Relaxed structures: I4/mcm W2B(211) on P-4m2 InGaAs2(100) [zincblende (110)]

3 cells of W2B(211) on 4 of InGaAs2(100), with [01-1] along [011]; the film is strained by +1.2% and −2.9% in the plane and +0.9% along its normal. The learned potential PET-MAD placed the film on the substrate, for up to three pairs of terminations. DFT then relaxed up to 6 Å on each side of the interface, with the rest of the substrate held and the rest of the film rigid, and the same atoms of each slab alone.

The strained slab of I4/mcm W2B(211) alone (36 B and 72 W atoms), relaxed in r2SCAN+rVV10:
108
Lattice="4.1287 5.929 0 -12.3861 5.929 0 0 0 25.6" pbc="T T F"
B -1.868 1.56 6.866
B -5.997 3.536 6.867
B -10.126 5.513 6.866
W -1.312 5.374 7.106
W -5.441 7.351 7.106
W -9.569 9.327 7.106
W -0.022 0.157 7.211
W -4.151 2.134 7.211
B -2.183 3.259 7.245
W -8.28 4.11 7.211
B -6.312 5.236 7.245
B -10.441 7.212 7.246
W 0.064 2.823 7.349
W -4.065 4.799 7.349
W -8.193 6.775 7.349
W 1.329 5.546 7.567
W -2.8 7.523 7.567
W -6.929 9.499 7.567
B 1.584 3.721 9
B -2.545 5.698 9
B -6.674 7.674 9
W -1.917 1.642 9.175
W -6.045 3.618 9.175
W -10.174 5.594 9.175
W -0.68 4.29 9.425
W -4.809 6.266 9.425
W -8.938 8.242 9.425
W -0.581 6.96 9.48
W -4.71 8.937 9.48
W -8.839 10.913 9.48
W 0.695 1.667 9.792
W -3.433 3.644 9.792
W -7.562 5.62 9.792
B 1.279 5.548 9.949
B -2.85 7.524 9.948
B -6.979 9.501 9.949
B -3.159 1.758 11.18
B -7.287 3.735 11.18
B -11.416 5.711 11.18
W 1.579 3.687 11.32
W -2.55 5.663 11.32
W -6.678 7.64 11.32
W -1.246 3.039 11.732
W -5.375 5.016 11.732
W 2.869 6.337 11.656
W -9.504 6.992 11.732
W -1.259 8.313 11.656
W -5.388 10.29 11.656
W 0.038 5.691 12.068
W -4.09 7.667 12.068
W -8.219 9.644 12.068
B 0.657 1.742 12.25
B -3.472 3.718 12.25
B -7.601 5.694 12.25
B 0.336 3.762 13.356
B -3.793 5.738 13.356
B -7.922 7.715 13.356
W -3.175 1.787 13.535
W -7.303 3.763 13.535
W -11.432 5.74 13.535
W -1.885 4.447 13.89
W 2.264 5.086 13.93
W -6.014 6.424 13.89
W -1.865 7.062 13.93
W -10.142 8.4 13.89
W -5.993 9.038 13.93
W -0.604 1.818 14.258
W -4.732 3.795 14.258
W -8.861 5.771 14.258
B 0.051 5.681 14.398
B -4.078 7.658 14.398
B -8.207 9.634 14.398
B 3.823 5.929 15.65
B -0.306 7.906 15.65
B -4.434 9.882 15.65
W 0.303 3.807 15.811
W -3.826 5.783 15.811
W -7.955 7.759 15.811
W 1.544 6.441 16.134
W -2.585 8.417 16.134
W -6.714 10.393 16.134
W -2.46 3.195 16.181
W -6.589 5.172 16.181
W -10.718 7.148 16.181
W -1.229 5.863 16.402
W -5.358 7.839 16.402
W -9.486 9.816 16.402
B -0.596 1.739 16.564
B -4.724 3.715 16.564
B -8.853 5.691 16.564
W 3.79 5.865 18.02
W -0.339 7.842 18.02
W -4.468 9.818 18.02
W 0.895 2.631 18.242
B -0.963 4.194 18.189
W -3.234 4.607 18.242
B -5.092 6.17 18.189
W -7.363 6.583 18.242
B -9.221 8.146 18.189
W 1.006 5.324 18.371
W -3.123 7.3 18.371
W -7.251 9.276 18.371
W -1.832 2.081 18.501
W -5.961 4.058 18.501
W -10.09 6.034 18.501
B -1.3 5.87 18.713
B -5.429 7.847 18.713
B -9.558 9.823 18.713

The interface (48 As, 36 B, 24 Ga, 24 In and 72 W atoms), relaxed in r2SCAN+rVV10:
204
Lattice="4.1287 5.929 0 -12.3861 5.929 0 0 0 50.4" pbc="T T F"
As -0.004 1.472 6.797
As -8.261 7.401 6.797
As -4.133 7.401 6.797
As -0.004 7.401 6.797
Ga -2.068 2.571 7.566
Ga -10.325 8.5 7.566
Ga -6.197 8.5 7.566
Ga -2.068 8.5 7.566
In 0.001 0.029 9.032
In -8.256 5.958 9.032
In -4.128 5.958 9.032
In 0.001 5.958 9.032
As -6.194 4.345 9.226
As -2.065 4.346 9.226
As 2.063 4.345 9.226
As -6.194 10.274 9.226
As 0.002 1.565 11.202
As -8.255 7.494 11.202
As -4.127 7.494 11.202
As 0.002 7.494 11.202
Ga -2.063 2.944 11.268
Ga -10.32 8.873 11.268
Ga -6.191 8.873 11.268
Ga -2.063 8.873 11.268
In 0 0 13.303
As -6.193 4.327 13.303
As -2.064 4.327 13.303
As 2.064 4.327 13.303
In -8.257 5.929 13.303
In -4.129 5.929 13.303
In 0 5.929 13.303
As -6.193 10.256 13.303
As 0 1.602 15.368
Ga -6.193 2.964 15.368
Ga -2.064 2.965 15.368
Ga 2.064 2.965 15.368
As -8.257 7.531 15.368
As -4.129 7.531 15.368
As 0 7.531 15.368
Ga -6.193 8.893 15.368
In 0 0 17.432
As -6.193 4.327 17.432
As -2.064 4.327 17.432
As 2.064 4.327 17.432
In -8.257 5.929 17.432
In -4.129 5.929 17.432
In 0 5.929 17.432
As -6.193 10.256 17.432
As 0 1.602 19.497
Ga -6.193 2.964 19.497
Ga -2.064 2.965 19.497
Ga 2.064 2.965 19.497
As -8.257 7.531 19.497
As -4.129 7.531 19.497
As 0 7.531 19.497
Ga -6.193 8.893 19.497
In 0 0 21.561
As -6.193 4.327 21.561
As -2.064 4.327 21.561
As 2.064 4.327 21.561
In -8.257 5.929 21.561
In -4.129 5.929 21.561
In 0 5.929 21.561
As -6.193 10.256 21.561
As 0 1.602 23.625
Ga -6.193 2.964 23.625
Ga -2.064 2.965 23.625
Ga 2.064 2.965 23.625
As -8.257 7.531 23.625
As -4.129 7.531 23.625
As 0 7.531 23.625
Ga -6.193 8.893 23.625
In -8.207 5.816 25.578
As -6.185 10.224 25.648
In -8.29 11.734 25.574
As -6.091 4.341 25.698
As 1.959 4.341 25.684
In -4.062 5.992 25.742
As -2.046 4.316 25.759
In -0.058 6.039 25.785
As -8.259 7.504 27.527
As -0.003 1.382 27.646
Ga -10.377 8.737 27.611
Ga -1.986 2.786 27.744
As -4.026 7.734 27.749
Ga -6.204 8.884 27.718
Ga -6.125 3.266 27.957
As -0.043 7.555 27.954
In -8.816 6.292 29.703
In 0.114 5.56 29.758
As -6.613 10.121 29.816
In -3.638 6.394 29.884
In -0.307 0.178 29.993
As 2.091 3.131 30.113
As -5.871 4.789 30.093
As -1.624 3.33 30.224
W -3.475 4.209 31.834
B -3.988 8.277 31.824
W 0.617 2.219 31.896
B 0.113 6.367 31.902
B -8.098 10.271 31.897
W 2.039 4.901 32.034
W -7.476 6.101 32.016
W -6.241 8.819 32.057
W -2.005 1.598 32.239
W -10.212 5.555 32.178
W -2.119 6.862 32.165
W -6.161 3.556 32.293
W -9.036 8.255 32.343
B -4.295 9.958 32.441
B -4.298 2.13 32.503
W -0.835 4.333 32.546
B -0.118 0.115 32.588
W -4.926 6.327 32.579
B -0.561 2.497 33.943
B -4.674 4.434 33.914
B -8.806 6.454 33.896
W 0.117 6.286 34.11
W -4.037 8.286 34.122
W -8.176 10.198 34.107
W -2.806 3.023 34.332
W -11.051 6.97 34.295
W 1.425 3.692 34.37
W -6.947 4.993 34.378
W -2.711 5.673 34.413
W -6.853 7.65 34.424
W 2.711 6.325 34.725
W -5.567 10.293 34.708
B -9.111 8.187 34.805
W -1.419 8.294 34.76
B -0.836 4.271 34.882
B -4.97 6.255 34.906
B 2.959 4.454 36.109
B -1.159 6.404 36.106
B -5.305 8.392 36.107
W -0.548 2.41 36.236
W -4.675 4.387 36.246
W -8.81 6.374 36.224
W -3.374 1.767 36.645
W 0.746 5.055 36.573
W -11.634 5.733 36.635
W -3.386 7.038 36.586
W -7.529 9.028 36.587
W -7.514 3.74 36.655
W -2.093 4.419 36.99
W -6.221 6.396 36.99
W -10.35 8.372 36.99
B 2.654 6.399 37.172
B -1.474 8.376 37.172
B -5.603 10.352 37.172
B -1.796 2.49 38.278
B -5.924 4.467 38.278
B -10.053 6.443 38.278
W 2.952 4.468 38.457
W -1.177 6.444 38.457
W -5.306 8.421 38.457
W 0.113 1.2 38.812
W -4.016 3.176 38.812
W -8.145 5.152 38.812
W 0.133 3.814 38.852
W -3.996 5.79 38.852
W -8.124 7.767 38.852
W 1.394 6.476 39.18
W -2.735 8.452 39.18
W -6.864 10.428 39.18
B -2.081 4.41 39.32
B -6.209 6.386 39.32
B -10.338 8.362 39.32
B 1.692 4.658 40.572
B -2.437 6.634 40.572
B -6.566 8.61 40.572
W -1.829 2.535 40.733
W -5.957 4.511 40.733
W -10.086 6.488 40.733
W -0.587 5.169 41.056
W 3.666 5.876 41.103
W -4.716 7.145 41.056
W -0.463 7.853 41.103
W -8.845 9.122 41.056
W -4.591 9.829 41.103
W 0.768 2.615 41.324
W -3.36 4.591 41.324
W -7.489 6.568 41.324
B 1.402 6.396 41.486
B -2.727 8.372 41.486
B -6.856 10.349 41.486
W 1.658 4.594 42.942
W -2.47 6.57 42.942
W -6.599 8.546 42.942
B -3.094 2.922 43.111
B -7.223 4.898 43.111
B -11.352 6.875 43.111
W -1.236 1.359 43.164
W -5.365 3.336 43.164
W -9.494 5.312 43.164
W -1.125 4.052 43.293
W -5.254 6.028 43.293
W -9.382 8.005 43.293
W 0.165 6.739 43.422
W -3.963 8.715 43.422
W -8.092 10.691 43.422
B 0.697 2.622 43.635
B -3.431 4.599 43.635
B -7.56 6.575 43.635
